Relaxed structures: F-43m BeS(110) on Fm-3m KBr(110)

2 cells of BeS(110) on 1 of KBr(110), with [001] along [1-10]; the film is strained by −4.9% and −4.9% in the plane and +3.0% along its normal. The learned potential PET-MAD placed the film on the substrate, for up to three pairs of terminations. DFT then relaxed up to 6 Å on each side of the interface, with the rest of the substrate held and the rest of the film rigid, and the same atoms of each slab alone.

The interface (22 Be, 8 Br, 8 K and 22 S atoms), relaxed in r2SCAN+rVV10:
60
Lattice="4.6282 0 0 0 6.5452 0 0 0 50.4" pbc="T T F"
K 2.308 3.267 7.247
Br 2.326 6.542 7.184
K 0.005 0 9.419
Br 4.626 3.275 9.454
Br 2.314 0 11.781
K 2.314 3.273 11.781
K 0 0 14.095
Br 0 3.273 14.095
Br 2.314 0 16.409
K 2.314 3.273 16.409
K 0 0 18.723
Br 0 3.273 18.723
Br 2.382 0.01 21.023
K 2.239 3.282 21.035
K 0.188 0.024 23.332
Br 4.468 3.298 23.295
S 2.265 1.644 25.322
S 2.265 4.958 25.322
Be 3.452 3.3 25.366
Be 3.154 0.029 25.971
Be 1.237 1.702 27.136
S 4.623 3.302 27.125
Be 1.237 4.901 27.136
S 0.051 0.029 27.253
S 2.331 1.675 28.939
Be 3.553 3.303 28.928
S 2.331 4.93 28.939
Be 3.529 0.03 28.988
S 0.025 0.03 30.713
Be 1.232 1.665 30.713
S 0.025 3.303 30.713
Be 1.232 4.938 30.713
Be 3.546 0.029 32.485
S 2.339 1.666 32.485
Be 3.546 3.301 32.485
S 2.339 4.939 32.485
S 0.025 0.03 34.257
Be 1.232 1.665 34.256
S 0.025 3.303 34.257
Be 1.232 4.938 34.256
Be 3.546 0.029 36.028
S 2.339 1.666 36.028
Be 3.546 3.301 36.028
S 2.339 4.939 36.028
S 0.025 0.03 37.8
Be 1.232 1.665 37.8
S 0.025 3.303 37.8
Be 1.232 4.938 37.8
Be 3.54 0.028 39.539
Be 3.54 3.301 39.539
S 2.328 1.665 39.581
S 2.328 4.938 39.581
S 0.025 0.028 41.305
S 0.025 3.301 41.305
Be 1.237 1.663 41.393
Be 1.237 4.936 41.393
Be 3.204 0.026 42.71
Be 3.204 3.299 42.71
S 2.241 1.662 43.233
S 2.241 4.935 43.233

The strained slab of F-43m BeS(110) alone (22 Be and 22 S atoms), relaxed in r2SCAN+rVV10:
44
Lattice="4.6282 0 0 0 6.5452 0 0 0 32" pbc="T T F"
S 2.247 1.672 7.012
S 2.247 4.945 7.013
Be 3.225 0.036 7.519
Be 3.225 3.308 7.519
S 0.022 0.036 8.949
Be 1.239 1.672 8.852
S 0.022 3.308 8.949
Be 1.239 4.945 8.852
Be 3.537 0.035 10.713
S 2.326 1.671 10.676
Be 3.537 3.307 10.713
S 2.326 4.944 10.676
S 0.024 0.034 12.457
Be 1.231 1.669 12.456
S 0.024 3.307 12.457
Be 1.231 4.942 12.456
Be 3.545 0.033 14.228
S 2.338 1.671 14.228
Be 3.545 3.306 14.228
S 2.338 4.943 14.228
S 0.024 0.034 16
Be 1.231 1.669 16
S 0.024 3.307 16
Be 1.231 4.942 16
Be 3.545 0.033 17.771
S 2.338 1.671 17.771
Be 3.545 3.306 17.771
S 2.338 4.943 17.771
S 0.024 0.034 19.543
Be 1.231 1.669 19.543
S 0.024 3.307 19.543
Be 1.231 4.942 19.543
Be 3.539 0.032 21.282
S 2.327 1.669 21.324
Be 3.539 3.305 21.282
S 2.327 4.942 21.324
S 0.024 0.033 23.048
S 0.024 3.305 23.048
Be 1.236 1.667 23.137
Be 1.236 4.94 23.137
Be 3.204 0.031 24.453
Be 3.204 3.303 24.453
S 2.24 1.667 24.976
S 2.24 4.939 24.976
